Relaxed structures from a DFT study of an O vacancy near the interface of amorphous SiO2 on amorphous InGaZnO4

They can include metastable forms and reference structures, such as a clean host or a free molecule. Learned potentials proposed many of the starting structures, and made any amorphous part.

A periodic cell (Ga20In20O149Si35Zn20, charge +2), relaxed in r2SCAN:
244
Lattice="11 0 0 0 11 0 0 0 26.3236" pbc="T T T"
O 4.793 10.324 0.028
O 6.872 4.586 0.07
O 7.662 10.007 0.112
Si 9.362 10.114 0.088
O 9.799 0.582 0.452
O 6.748 1.927 0.498
O 1.55 7.511 0.53
Zn 0.453 5.816 0.611
Ga 6.324 0.173 0.739
Zn 8.871 2.17 0.664
O 4.639 3.785 0.665
O 2.143 2.527 0.765
O 2.144 10.452 0.836
In 5.404 5.862 0.968
O 9.549 6.069 1.023
O 6.637 7.545 1.181
O 10.011 9.061 1.166
In 8.636 7.619 1.926
Ga 0.929 8.751 1.915
Zn 3.014 3.911 2.001
In 1.913 1.027 2.22
O 9.085 3.264 2.227
O 1.085 4.774 2.221
O 6.085 10.784 2.494
O 4.331 5.455 2.72
Zn 4.638 9.394 2.702
O 2.718 8.481 2.846
Ga 10.725 3.648 2.905
O 10.965 7.519 3.106
O 6.044 2.883 3.197
O 0.747 10.282 3.153
O 3.538 10.952 3.339
O 0.502 2.065 3.391
Zn 7.895 2.519 3.511
O 3.186 2.564 3.453
O 8.177 8.565 3.722
Ga 5.589 4.551 3.805
Zn 3.674 7.025 3.766
O 7.059 5.664 3.95
Zn 0.82 5.956 3.909
Zn 7.424 10.313 3.884
In 5.062 1.236 3.998
Ga 2.268 9.866 4.158
O 8.578 0.848 4.255
O 5.15 8.248 4.255
O 10.388 4.576 4.54
In 10.662 0.639 4.68
In 9.984 8.216 4.819
Zn 6.841 7.424 4.889
O 2.429 6.165 4.959
Ga 2.584 2.235 5.166
O 6.178 10.923 5.294
O 1.782 0.587 5.407
In 8.428 4.974 5.42
O 4.803 4.624 5.467
O 7.321 3.182 5.619
O 2.674 9.035 5.718
O 10.596 9.877 5.806
O 4.296 1.924 5.924
O 8.632 6.995 5.935
Zn 5.036 9.334 5.942
O 0.215 7.047 6.135
O 10.116 1.903 6.322
O 1.903 3.569 6.302
Zn 10.898 3.69 6.332
Ga 3.19 5.005 6.29
In 7.931 1.252 6.372
Ga 1.927 7.543 6.512
Ga 5.658 3.518 6.738
O 6.212 7.934 6.904
In 2.022 10.511 7.246
O 9.472 4.787 7.345
O 3.051 6.413 7.454
Ga 10 6.675 7.518
O 8.171 10.517 7.49
Ga 4.568 0.969 7.627
O 4.291 10.152 7.567
O 6.174 1.85 7.66
O 6.601 4.917 7.699
Zn 10.049 9.88 7.678
Ga 7.523 8.825 7.826
O 4.035 3.933 7.895
O 2.819 1.252 8.23
O 1.62 8.648 8.208
Zn 10.405 1.698 8.318
Zn 5.63 6.602 8.321
Ga 2.431 3.033 8.396
O 9.217 8.168 8.359
O 0.364 0.04 8.462
O 8.524 2.203 8.518
Ga 7.974 4.016 8.61
O 0.601 3.275 8.749
O 0.345 6.208 8.802
In 2.288 6.961 9.395
Ga 6.894 1.428 9.479
O 4.368 7.604 9.502
O 6.833 9.046 9.543
Ga 10.748 4.691 9.617
O 5.125 0.667 9.738
In 4.774 9.586 9.678
Zn 4.882 4.114 9.809
Zn 0.994 9.643 9.948
O 6.652 3.275 9.959
O 8.919 4.885 9.969
O 3.204 3.007 10.194
O 6.251 6.052 10.465
O 3.449 5.552 10.563
O 2.895 10.088 10.748
O 10.312 10.239 10.743
In 8.446 9.378 10.762
In 3.21 1.098 10.892
O 7.781 0.697 10.985
O 1.419 8.002 11.137
Ga 7.906 5.856 11.23
O 0.517 4.981 11.275
Ga 4.741 6.689 11.317
O 9.808 2.567 11.423
Zn 2.308 4.205 11.356
Ga 10.503 0.863 11.614
O 8.991 7.29 11.642
O 1.25 1.468 11.792
In 7.77 2.811 11.796
O 4.701 8.405 12.104
In 0.148 6.865 12.327
O 5.747 2.568 12.421
Zn 10.725 3.79 12.628
O 7.592 4.739 12.672
In 2.662 8.9 12.715
O 7.517 9.376 12.653
Zn 7.869 0.259 13.11
O 3.616 1.154 13.06
O 4.47 5.568 13.094
O 9.917 0.064 13.256
O 2.261 3.984 13.264
O 2.13 6.735 13.451
Zn 8.529 7.951 13.537
Ga 5.745 9.215 13.457
O 5.922 0.126 13.577
Si 5.134 1.564 13.558
O 10.273 5.448 13.624
O 10.449 8.425 13.634
In 1.798 1.8 13.813
Si 2.978 5.388 13.792
O 1.375 10.286 13.78
O 8.221 2.052 13.896
In 5.956 4.26 13.98
Si 10.807 9.945 14.053
O 10.906 2.614 14.223
O 6.626 7.926 14.507
O 4.013 9.236 14.506
O 5.145 2.51 14.862
Si 9.411 2.497 14.903
Si 9.699 5.409 15.125
O 8.618 6.641 15.289
O 8.992 3.988 15.417
O 3.192 4.999 15.37
O 6.242 5.45 15.609
Si 6.996 6.825 15.63
O 10.321 10.079 15.614
Si 4.034 9.774 16.018
O 2.486 2.337 16.065
O 9.597 1.561 16.207
O 10.903 5.616 16.163
O 5.316 10.759 16.171
O 2.738 10.67 16.444
Si 2.995 3.914 16.53
O 7.867 10.692 16.535
Si 9.468 0.008 16.606
O 6.877 7.567 17.103
O 4.39 8.586 17.123
Si 6.482 0.167 17.172
Si 2.537 1.093 17.209
O 4.389 3.71 17.324
O 1.834 4.439 17.528
Si 0.484 5.344 17.628
O 6.335 1.67 17.688
Si 5.767 8.337 17.918
O 1.172 1.136 18.026
O 9.951 10.767 18.122
O 3.797 1.36 18.188
Si 4.991 2.48 18.181
O 0.804 6.817 18.219
O 6.246 10.021 18.452
O 10.415 4.575 18.571
Si 10.913 0.751 18.98
O 10.031 2.054 19.328
O 5.795 7.995 19.504
O 5.395 3.019 19.633
O 2.687 8.056 19.621
Si 1.243 7.306 19.68
Si 10.245 3.573 19.832
Si 5.849 9.537 20.095
O 0.444 0.004 20.292
O 0.202 8.365 20.339
O 3.067 3.888 20.454
O 4.343 9.933 20.451
O 1.396 6.011 20.616
O 0.584 3.535 20.723
Si 4.634 3.82 20.808
O 9.017 4.073 20.769
O 5.14 5.353 20.921
Si 3.307 8.768 20.943
Si 1.757 4.533 21.139
Si 0.591 9.689 21.215
O 6.827 9.977 21.244
O 2.123 9.514 21.725
O 4.052 7.661 21.85
O 4.865 3.035 22.191
Si 5.003 6.387 22.157
Si 8.777 3.976 22.368
O 6.49 6.934 22.412
O 10.718 9.859 22.531
O 7.462 3.092 22.642
O 1.96 4.684 22.723
O 8.851 8.092 22.876
Si 6.765 10.441 22.863
O 6.034 0.869 22.959
Si 6.051 2.468 23.129
O 10.122 3.415 23.057
O 8.556 5.444 23.082
O 8.328 10.677 23.2
Si 7.841 6.906 23.27
O 4.395 5.566 23.431
Si 9.435 9.52 23.413
O 6.085 9.34 23.788
Si 2.919 5.069 23.957
O 5.734 2.889 24.648
Si 10.557 3.446 24.628
O 2.342 6.383 24.723
O 0.735 2.363 24.847
O 2.961 3.728 24.866
O 7.546 6.948 24.87
O 9.815 9.49 24.972
O 2.998 0.951 25.15
O 2.842 9.114 25.082
O 10.9 4.941 25.205
O 9.123 3.187 25.382
Si 2.237 2.384 25.474
In 8.697 5.284 25.685
Si 2.745 7.604 25.718
In 6.162 8.496 25.653
Si 3.173 10.5 25.908
Si 5.948 3.238 26.211
O 4.301 7.304 26.192

A periodic cell (Ga20In20O149Si35Zn20, charge +1, net moment 1 μB), relaxed in r2SCAN:
244
Lattice="11 0 0 0 11 0 0 0 26.3236" pbc="T T T"
O 6.937 4.554 0.043
O 7.707 9.979 0.138
Si 9.403 10.081 0.107
O 4.81 10.289 0.089
O 9.849 0.552 0.449
O 6.791 1.894 0.402
O 1.588 7.481 0.499
Zn 8.908 2.139 0.623
O 4.692 3.755 0.609
Zn 0.517 5.782 0.606
Ga 6.359 0.157 0.727
O 2.208 2.528 0.732
O 2.144 10.454 0.795
In 5.454 5.809 0.973
O 9.614 6.022 1.015
O 6.702 7.475 1.197
O 10.048 9.028 1.184
Ga 0.939 8.715 1.905
Zn 3.032 3.9 1.993
In 8.704 7.555 1.954
In 1.917 1.017 2.184
O 9.088 3.236 2.187
O 1.106 4.747 2.221
O 6.112 10.798 2.483
Zn 4.649 9.395 2.646
O 4.324 5.417 2.693
O 2.709 8.462 2.812
Ga 10.725 3.628 2.876
O 10.961 7.483 3.098
O 0.752 10.263 3.13
O 6.05 2.865 3.156
O 3.545 10.937 3.293
O 0.502 2.041 3.352
O 3.189 2.545 3.434
Zn 7.899 2.487 3.478
Zn 3.679 7.01 3.724
O 8.196 8.551 3.714
Ga 5.591 4.524 3.786
O 7.053 5.648 3.911
Zn 0.811 5.923 3.925
Zn 7.43 10.293 3.868
In 5.059 1.229 3.975
Ga 2.279 9.856 4.122
O 8.588 0.826 4.237
O 5.153 8.241 4.191
O 10.379 4.539 4.514
In 10.668 0.613 4.653
Zn 6.844 7.417 4.842
In 9.997 8.202 4.822
O 2.443 6.154 4.942
Ga 2.571 2.228 5.146
O 6.174 10.918 5.266
O 1.787 0.572 5.375
O 4.798 4.6 5.444
In 8.417 4.942 5.385
O 7.307 3.151 5.596
O 2.691 9.024 5.678
O 10.633 9.857 5.806
O 4.281 1.917 5.907
O 8.639 6.959 5.901
Zn 5.032 9.342 5.889
O 0.243 7 6.104
O 10.123 1.854 6.315
O 1.876 3.564 6.269
Zn 10.873 3.65 6.314
Ga 3.178 4.971 6.264
In 7.927 1.216 6.356
Ga 1.961 7.527 6.472
Ga 5.644 3.48 6.712
O 6.186 7.926 6.84
In 1.977 10.489 7.214
O 9.451 4.752 7.323
O 3.193 6.439 7.404
Ga 10 6.633 7.474
O 4.261 10.134 7.529
O 8.127 10.462 7.478
Ga 4.526 0.952 7.608
O 6.146 1.814 7.628
O 6.531 4.89 7.693
Zn 10.002 9.843 7.655
Ga 7.5 8.746 7.839
O 3.997 3.926 7.882
Zn 5.326 6.579 8.041
O 1.614 8.602 8.147
O 2.776 1.237 8.211
Zn 10.385 1.664 8.324
O 9.214 8.114 8.314
Ga 2.42 3.02 8.422
O 8.501 2.19 8.474
O 0.326 10.984 8.469
Ga 7.933 4.004 8.588
O 0.367 6.137 8.738
O 0.585 3.229 8.775
Ga 6.858 1.407 9.417
In 2.251 6.958 9.37
O 4.353 7.583 9.496
Ga 10.714 4.666 9.593
O 6.807 8.996 9.551
In 4.748 9.57 9.623
O 5.079 0.649 9.7
Zn 4.909 4.177 9.798
O 8.888 4.864 9.947
Zn 0.929 9.632 9.921
O 6.64 3.226 9.957
O 3.221 3.004 10.21
O 3.357 5.582 10.569
O 6.149 5.888 10.557
O 2.848 10.06 10.695
In 8.347 9.523 10.795
O 10.287 10.223 10.821
O 7.713 0.652 10.91
In 3.206 1.071 10.874
O 1.317 7.987 11.081
Ga 7.848 5.787 11.229
Zn 2.234 4.203 11.307
O 0.433 4.956 11.28
Ga 4.694 6.702 11.295
O 9.798 2.485 11.47
Ga 10.542 0.814 11.716
O 8.887 7.257 11.651
O 1.278 1.436 11.847
In 7.761 2.686 11.775
O 4.663 8.426 12.115
In 0.054 6.861 12.299
O 5.784 2.4 12.466
Zn 10.618 3.79 12.642
In 2.603 8.882 12.626
O 7.611 4.615 12.655
O 7.476 9.476 12.732
O 3.618 1.007 13.051
O 4.434 5.587 13.08
O 2.264 4.003 13.231
O 9.938 0.027 13.366
Zn 7.891 0.234 13.44
O 2.082 6.755 13.387
Zn 8.444 7.912 13.491
Ga 5.718 9.194 13.487
Si 5.086 1.486 13.628
O 10.237 5.44 13.66
O 10.343 8.36 13.675
In 1.881 1.923 13.812
Si 2.938 5.427 13.754
O 1.367 10.096 13.841
In 5.89 4.199 13.854
O 5.922 0.108 13.959
O 8.248 2.049 14.001
Si 10.793 9.848 14.123
O 10.932 2.615 14.232
O 6.591 7.738 14.348
O 4.082 9.269 14.564
O 4.895 2.565 14.804
Si 9.472 2.484 14.975
Si 9.7 5.416 15.177
O 3.081 5.095 15.348
O 8.565 6.583 15.37
O 9.093 3.963 15.539
O 6.236 5.283 15.527
Si 6.923 6.689 15.547
O 10.308 9.986 15.694
O 2.434 2.44 16.108
Si 3.938 9.636 16.093
O 9.69 1.506 16.247
O 10.92 5.734 16.178
O 2.901 10.812 16.429
Si 2.953 4.027 16.523
O 7.905 10.702 16.709
Si 9.523 10.968 16.691
O 5.489 10.045 16.887
O 6.597 7.465 16.954
O 3.98 8.288 17.047
Si 2.582 1.201 17.229
O 6.203 1.767 17.23
O 4.37 3.858 17.269
Si 6.596 0.231 17.467
O 1.835 4.547 17.567
Si 0.489 5.458 17.645
Si 5.506 8.388 17.615
Si 5.034 2.604 18.026
O 1.244 1.103 18.068
O 3.832 1.506 18.194
O 10.04 10.749 18.199
O 0.824 6.921 18.252
O 10.419 4.656 18.563
Si 10.987 0.758 19.038
O 6.548 10.996 19.061
O 5.87 8.525 19.158
O 10.123 2.091 19.322
O 5.561 3.12 19.455
O 2.756 8.21 19.614
Si 1.353 7.386 19.695
Si 10.326 3.622 19.805
Si 5.933 9.892 20.081
O 0.513 0.036 20.366
O 3.215 3.885 20.401
O 0.295 8.382 20.424
O 4.386 10.107 20.494
O 0.704 3.608 20.63
O 1.623 6.059 20.558
Si 4.801 3.853 20.691
O 9.112 4.091 20.77
O 5.257 5.403 20.838
Si 3.415 8.884 20.947
Si 1.907 4.56 21.067
Si 0.676 9.715 21.288
O 6.812 9.816 21.394
O 4.197 7.721 21.754
O 2.212 9.543 21.791
O 5.072 3.026 22.041
Si 5.097 6.42 22.096
Si 8.886 3.951 22.367
O 6.586 6.921 22.41
O 7.618 3.003 22.633
O 10.779 9.88 22.589
O 2.046 4.676 22.661
O 8.952 8.053 22.89
Si 6.788 10.383 22.941
O 6.093 0.841 22.985
O 10.251 3.412 23.029
Si 6.167 2.443 23.077
O 8.623 5.403 23.095
O 4.452 5.577 23.337
Si 7.925 6.877 23.278
O 8.356 10.62 23.275
Si 9.493 9.489 23.45
Si 2.995 5.065 23.901
O 6.08 9.333 23.901
O 5.798 2.941 24.563
Si 10.653 3.425 24.61
O 2.422 6.372 24.68
O 0.823 2.333 24.819
O 3.037 3.714 24.803
O 7.625 6.921 24.873
O 9.872 9.436 25.006
O 3.088 0.937 25.137
O 2.9 9.091 25.078
O 10.99 4.913 25.195
O 9.21 3.156 25.344
Si 2.326 2.375 25.444
In 8.766 5.246 25.678
Si 2.799 7.578 25.706
In 6.225 8.438 25.709
Si 3.215 10.481 25.906
Si 5.999 3.224 26.145
O 4.345 7.266 26.206

A periodic cell (Ga20In20O149Si35Zn20, charge +1, net moment 1 μB), relaxed in r2SCAN:
244
Lattice="11 0 0 0 11 0 0 0 26.3236" pbc="T T T"
O 6.867 4.6 0.066
O 7.658 10.023 0.096
Si 9.355 10.112 0.085
O 9.804 0.585 0.411
O 6.756 1.939 0.485
O 1.54 7.528 0.517
Zn 0.46 5.821 0.616
Ga 6.323 0.188 0.731
Zn 8.878 2.17 0.669
O 4.634 3.789 0.661
O 2.136 2.546 0.757
O 2.157 10.484 0.822
In 5.398 5.878 0.976
O 9.561 6.073 1.03
O 6.655 7.544 1.169
O 9.999 9.069 1.173
Ga 0.908 8.747 1.931
Zn 3.006 3.928 2.008
In 8.648 7.609 1.963
In 1.908 1.042 2.217
O 9.078 3.27 2.223
O 1.083 4.788 2.227
O 6.084 10.798 2.481
O 4.316 5.462 2.718
Zn 4.63 9.41 2.687
O 2.683 8.488 2.841
Ga 10.716 3.661 2.908
O 10.935 7.523 3.116
O 0.737 10.298 3.142
O 6.044 2.903 3.182
O 3.533 10.961 3.321
O 0.494 2.076 3.385
O 3.183 2.573 3.449
Zn 7.895 2.535 3.53
O 8.176 8.578 3.745
Ga 5.592 4.569 3.799
Zn 3.656 7.038 3.753
O 7.062 5.686 3.945
Zn 0.801 5.965 3.933
Zn 7.413 10.328 3.885
In 5.053 1.259 3.985
O 5.134 8.258 4.215
Ga 2.26 9.884 4.152
O 8.58 0.851 4.256
O 10.374 4.587 4.541
In 10.662 0.642 4.681
Zn 6.826 7.446 4.871
In 9.983 8.232 4.852
O 2.424 6.18 4.967
Ga 2.581 2.253 5.168
O 6.152 10.942 5.275
O 1.792 0.6 5.396
In 8.412 4.993 5.439
O 4.805 4.635 5.461
O 7.321 3.181 5.61
O 2.696 9.05 5.705
O 10.67 9.877 5.822
O 4.296 1.948 5.928
Zn 5.016 9.365 5.908
O 8.637 7.015 5.974
O 0.237 7.045 6.15
O 10.124 1.899 6.327
O 1.89 3.589 6.29
Zn 10.888 3.693 6.329
Ga 3.185 5.002 6.281
In 7.933 1.25 6.379
Ga 1.959 7.556 6.507
Ga 5.651 3.506 6.729
O 6.18 7.943 6.842
In 2.011 10.519 7.238
O 9.468 4.785 7.357
O 3.186 6.462 7.425
O 8.174 10.454 7.401
Ga 10.013 6.672 7.531
Ga 4.564 0.972 7.631
O 4.282 10.156 7.564
O 6.173 1.844 7.66
O 6.567 4.915 7.693
Zn 10.041 9.875 7.68
Ga 7.517 8.771 7.804
O 4.02 3.958 7.897
Zn 5.365 6.59 8.073
O 2.817 1.262 8.237
O 1.641 8.635 8.196
Zn 10.413 1.698 8.322
Ga 2.445 3.044 8.433
O 9.221 8.157 8.396
O 0.364 0.029 8.473
O 8.521 2.192 8.506
Ga 7.957 4.021 8.611
O 0.61 3.262 8.771
O 0.379 6.178 8.787
In 2.289 6.97 9.401
Ga 6.896 1.423 9.485
O 4.385 7.592 9.507
O 6.837 9.055 9.515
Ga 10.745 4.681 9.623
O 5.131 0.663 9.741
In 4.782 9.58 9.662
Zn 4.928 4.177 9.826
O 6.67 3.261 9.965
O 8.915 4.883 9.974
Zn 1.006 9.654 9.952
O 3.248 3.019 10.213
O 3.41 5.578 10.586
O 6.211 5.938 10.566
In 8.463 9.311 10.732
O 2.905 10.083 10.746
O 10.31 10.217 10.747
In 3.231 1.097 10.889
O 7.793 0.699 10.993
O 1.407 8.008 11.143
O 0.512 4.974 11.282
Ga 7.894 5.819 11.261
Ga 4.732 6.691 11.32
O 9.816 2.56 11.433
Zn 2.308 4.198 11.363
Ga 10.498 0.85 11.596
O 8.986 7.259 11.655
O 1.254 1.442 11.776
In 7.777 2.797 11.806
O 4.697 8.397 12.118
In 0.152 6.853 12.334
O 5.75 2.557 12.435
Zn 10.736 3.778 12.638
O 7.512 9.356 12.628
O 7.629 4.707 12.724
In 2.66 8.901 12.709
Zn 7.873 0.24 13.075
O 3.622 1.137 13.07
O 4.452 5.547 13.121
O 9.923 0.058 13.256
O 2.242 3.965 13.275
O 2.116 6.719 13.466
Zn 8.53 7.949 13.533
Ga 5.751 9.207 13.453
O 5.931 0.114 13.59
Si 5.138 1.551 13.57
O 10.28 5.436 13.635
O 10.449 8.419 13.643
In 1.783 1.754 13.8
Si 2.959 5.369 13.804
O 1.377 10.289 13.802
O 8.221 2.022 13.915
In 5.949 4.253 13.979
Si 10.806 9.941 14.056
O 10.906 2.599 14.236
O 6.643 7.938 14.527
O 4.017 9.226 14.518
O 5.147 2.497 14.876
Si 9.41 2.481 14.91
Si 9.699 5.392 15.129
O 8.622 6.625 15.304
O 8.995 3.972 15.433
O 3.165 4.985 15.388
O 6.235 5.452 15.612
Si 7.003 6.818 15.635
O 10.32 10.071 15.621
Si 4.039 9.765 16.025
O 2.484 2.326 16.095
O 9.603 1.555 16.225
O 10.908 5.602 16.166
O 5.315 10.758 16.183
Si 2.986 3.901 16.546
O 2.743 10.655 16.467
O 7.87 10.686 16.544
Si 9.471 0.001 16.61
O 6.89 7.555 17.116
O 4.403 8.579 17.133
Si 6.486 0.167 17.173
Si 2.545 1.081 17.225
O 4.385 3.705 17.339
O 1.833 4.432 17.555
Si 0.484 5.34 17.631
O 6.342 1.669 17.693
Si 5.781 8.331 17.923
O 1.187 1.115 18.055
O 9.955 10.756 18.128
O 3.809 1.348 18.203
Si 4.995 2.474 18.185
O 0.8 6.819 18.215
O 6.257 10.02 18.456
O 10.409 4.58 18.576
Si 10.911 0.741 18.987
O 10.035 2.052 19.321
O 5.807 7.996 19.511
O 5.402 3.013 19.639
O 2.689 8.062 19.611
Si 1.247 7.307 19.673
Si 10.245 3.57 19.829
Si 5.859 9.541 20.094
O 0.419 0.002 20.313
O 0.208 8.361 20.342
O 4.351 9.935 20.446
O 3.067 3.875 20.456
O 1.41 6.008 20.601
O 0.582 3.537 20.722
Si 4.635 3.814 20.81
O 9.012 4.059 20.761
O 5.135 5.35 20.915
Si 3.312 8.771 20.933
Si 1.76 4.532 21.135
Si 0.592 9.683 21.223
O 6.836 9.993 21.238
O 2.131 9.521 21.715
O 4.051 7.66 21.838
O 4.864 3.029 22.192
Si 5.003 6.388 22.15
Si 8.776 3.978 22.362
O 6.49 6.935 22.397
O 7.459 3.098 22.638
O 10.736 9.836 22.551
O 1.96 4.697 22.717
O 8.846 8.095 22.856
Si 6.779 10.446 22.863
O 6.046 0.872 22.967
O 8.56 5.452 23.049
Si 6.052 2.472 23.135
O 10.119 3.419 23.053
O 8.346 10.681 23.189
Si 7.84 6.906 23.258
O 4.394 5.572 23.423
Si 9.437 9.51 23.415
O 6.105 9.335 23.777
Si 2.915 5.089 23.954
O 5.733 2.903 24.646
Si 10.557 3.461 24.626
O 2.344 6.413 24.702
O 0.738 2.38 24.834
O 2.957 3.751 24.864
O 7.549 6.945 24.855
O 9.802 9.463 24.974
O 3.003 0.977 25.13
O 2.84 9.136 25.071
O 10.904 4.957 25.194
O 9.126 3.2 25.385
Si 2.237 2.403 25.47
In 8.696 5.295 25.704
Si 2.74 7.628 25.713
In 6.171 8.504 25.656
Si 3.178 10.525 25.895
Si 5.947 3.251 26.213
O 4.296 7.322 26.189
O 4.801 10.347 26.32

A periodic cell (Ga20In20O149Si35Zn20), relaxed in r2SCAN:
244
Lattice="11 0 0 0 11 0 0 0 26.3236" pbc="T T T"
Si 9.317 10.071 0.1
O 4.761 10.28 0.071
O 7.626 9.953 0.193
O 9.771 0.538 0.443
O 6.746 1.874 0.438
O 1.567 7.461 0.522
Zn 8.857 2.139 0.626
O 4.668 3.724 0.564
Zn 0.466 5.77 0.581
Ga 6.286 0.14 0.746
O 2.175 2.497 0.732
O 2.105 10.417 0.815
In 5.428 5.772 0.923
O 9.563 6.008 0.992
O 6.677 7.437 1.137
O 10.02 9.019 1.146
In 8.661 7.56 1.905
Ga 0.934 8.72 1.897
Zn 3.009 3.873 1.982
In 1.899 0.999 2.202
O 9.046 3.235 2.195
O 1.072 4.728 2.197
O 6.06 10.772 2.508
O 4.315 5.396 2.671
Zn 4.622 9.373 2.716
O 2.719 8.453 2.838
Ga 10.694 3.616 2.87
O 10.96 7.476 3.081
O 0.738 10.243 3.139
O 6.005 2.839 3.174
O 0.446 2.012 3.322
O 3.513 10.929 3.33
O 3.142 2.536 3.448
Zn 7.863 2.486 3.486
Zn 3.676 6.984 3.744
O 8.174 8.549 3.669
Ga 5.563 4.509 3.792
O 7.024 5.627 3.912
Zn 0.81 5.911 3.903
Zn 7.411 10.285 3.882
In 5.038 1.201 4.017
O 8.56 0.827 4.246
Ga 2.248 9.842 4.158
O 5.145 8.211 4.265
O 10.371 4.533 4.505
In 10.647 0.615 4.666
In 9.968 8.181 4.792
O 2.426 6.139 4.935
Zn 6.843 7.406 4.874
Ga 2.565 2.218 5.181
O 6.165 10.884 5.291
O 1.758 0.566 5.397
In 8.409 4.943 5.382
O 4.773 4.59 5.454
O 7.295 3.155 5.581
O 2.668 9.015 5.711
O 10.59 9.841 5.768
O 4.267 1.898 5.922
O 8.598 6.963 5.851
Zn 5.034 9.31 5.982
O 0.202 7.003 6.103
O 10.117 1.869 6.317
O 1.873 3.569 6.279
Zn 10.878 3.663 6.338
Ga 3.164 4.99 6.292
In 7.932 1.244 6.369
Ga 1.903 7.534 6.515
Ga 5.643 3.514 6.738
O 6.223 7.947 6.951
O 9.457 4.778 7.287
In 2.006 10.496 7.258
O 3.032 6.403 7.446
Ga 10.015 6.625 7.509
O 8.186 10.506 7.476
O 6.143 1.835 7.619
Zn 10.055 9.823 7.644
O 4.253 10.153 7.583
Ga 4.512 0.975 7.669
O 6.599 4.916 7.659
O 4.009 3.914 7.904
Ga 7.526 8.837 7.894
O 2.751 1.276 8.204
O 1.57 8.626 8.172
O 9.224 8.122 8.284
Zn 10.368 1.667 8.35
Zn 5.668 6.617 8.366
O 0.327 0.003 8.465
O 8.496 2.232 8.461
Ga 2.4 3.046 8.46
Ga 7.968 4.038 8.602
O 0.563 3.258 8.759
O 0.373 6.155 8.779
Ga 6.826 1.482 9.415
In 2.286 6.981 9.4
O 4.355 7.647 9.493
O 6.852 9.104 9.606
O 5.037 0.728 9.699
Ga 10.78 4.682 9.673
Zn 4.841 4.13 9.835
In 4.77 9.626 9.752
O 6.622 3.31 9.935
O 8.945 4.925 9.918
Zn 0.93 9.672 9.99
O 3.136 3.057 10.255
O 6.274 6.108 10.41
O 3.473 5.58 10.578
O 2.847 10.139 10.745
O 7.669 0.717 10.864
In 8.37 9.653 10.904
O 10.317 10.364 10.853
In 3.158 1.146 10.985
O 1.386 8.022 11.088
Ga 7.924 5.868 11.204
O 0.521 4.992 11.344
Ga 4.779 6.754 11.309
O 9.768 2.553 11.415
Zn 2.356 4.294 11.532
O 8.962 7.323 11.648
Ga 10.581 0.935 11.823
In 7.735 2.679 11.812
O 1.282 1.63 11.958
O 4.775 8.526 12.036
O 5.718 2.527 12.403
In 0.146 6.929 12.358
Zn 10.514 3.889 12.632
O 7.624 4.664 12.57
In 2.702 8.958 12.72
O 7.57 9.517 12.826
O 3.601 1.131 13.073
O 4.589 5.75 13.055
O 9.92 0.091 13.397
O 2.203 6.897 13.399
O 2.472 4.21 13.461
Zn 8.511 7.92 13.53
Ga 5.767 9.215 13.532
Si 5.095 1.558 13.588
O 5.928 0.16 13.713
Zn 7.907 0.248 13.714
O 10.225 5.55 13.681
O 10.392 8.419 13.676
O 1.361 10.175 13.747
In 5.954 4.233 13.879
Si 3.146 5.66 13.896
In 1.898 2.097 13.974
O 8.206 2.144 14.024
O 10.84 2.712 14.129
Si 10.823 9.915 14.127
O 6.688 7.746 14.37
O 4.08 9.232 14.497
O 5.047 2.573 14.825
Si 9.463 2.576 14.988
Si 9.787 5.485 15.241
O 6.425 5.282 15.507
O 3.51 5.673 15.471
O 8.685 6.676 15.513
O 9.118 4.052 15.574
Si 7.022 6.733 15.617
O 10.341 10.04 15.684
O 2.039 2.119 15.957
O 0.11 5.67 16.147
Si 4.011 9.706 16.067
O 9.711 1.556 16.215
O 5.366 10.547 16.314
O 2.746 10.621 16.451
O 7.883 10.772 16.502
Si 9.49 0.014 16.65
O 6.512 7.401 16.993
Si 2.454 1.098 17.099
Si 3.773 5.387 17.065
O 4.045 8.431 17.058
Si 6.488 0.167 17.271
O 4.587 4.006 17.273
O 6.302 1.774 17.419
Si 0.663 5.532 17.65
O 2.256 5.21 17.691
Si 5.064 7.369 17.766
O 3.763 1.58 17.933
Si 5.003 2.61 17.964
O 1.28 0.968 18.204
O 9.951 10.744 18.166
O 0.444 6.985 18.343
O 10.767 4.452 18.478
O 6.423 10.469 18.733
Si 10.942 0.692 19.034
O 5.556 7.976 19.234
O 10.076 2.034 19.303
O 5.385 3.006 19.501
O 2.534 8.008 19.638
Si 10.406 3.534 19.763
Si 1.065 7.332 19.778
Si 5.776 9.492 19.841
O 4.262 9.906 20.278
O 3.134 4.023 20.43
O 0.325 10.997 20.432
O 1.246 5.966 20.614
O 0.109 8.368 20.563
O 0.694 3.424 20.729
Si 4.706 3.816 20.703
O 9.173 4.109 20.68
O 5.276 5.333 20.86
Si 3.29 8.761 20.866
Si 1.775 4.532 21.117
O 6.62 9.631 21.217
Si 0.596 9.708 21.348
O 2.159 9.517 21.739
O 4.05 7.621 21.751
O 4.932 3.009 22.082
Si 5.031 6.378 22.075
Si 8.835 3.93 22.257
O 6.497 6.934 22.417
O 7.538 2.998 22.485
O 1.953 4.679 22.708
O 10.806 9.857 22.726
Si 6.699 10.293 22.716
O 6.054 0.783 22.777
O 8.928 7.997 22.838
Si 6.117 2.376 22.979
O 10.155 3.379 23.01
O 8.543 5.368 23.011
O 8.284 10.544 23.004
Si 7.873 6.847 23.216
O 4.405 5.54 23.343
Si 9.409 9.46 23.385
O 6.058 9.342 23.837
Si 2.955 5.031 23.908
O 5.825 2.791 24.524
Si 10.581 3.409 24.579
O 2.387 6.316 24.734
O 0.762 2.334 24.82
O 3.006 3.669 24.799
O 7.597 6.899 24.824
O 9.651 9.435 24.972
O 3.006 0.9 25.136
O 2.847 9.061 25.085
O 10.915 4.907 25.163
O 9.155 3.139 25.343
Si 2.268 2.349 25.438
In 8.722 5.243 25.632
In 6.204 8.432 25.638
Si 2.772 7.55 25.717
Si 3.163 10.452 25.906
Si 5.971 3.175 26.089
O 4.326 7.259 26.196
O 6.891 4.524 26.288
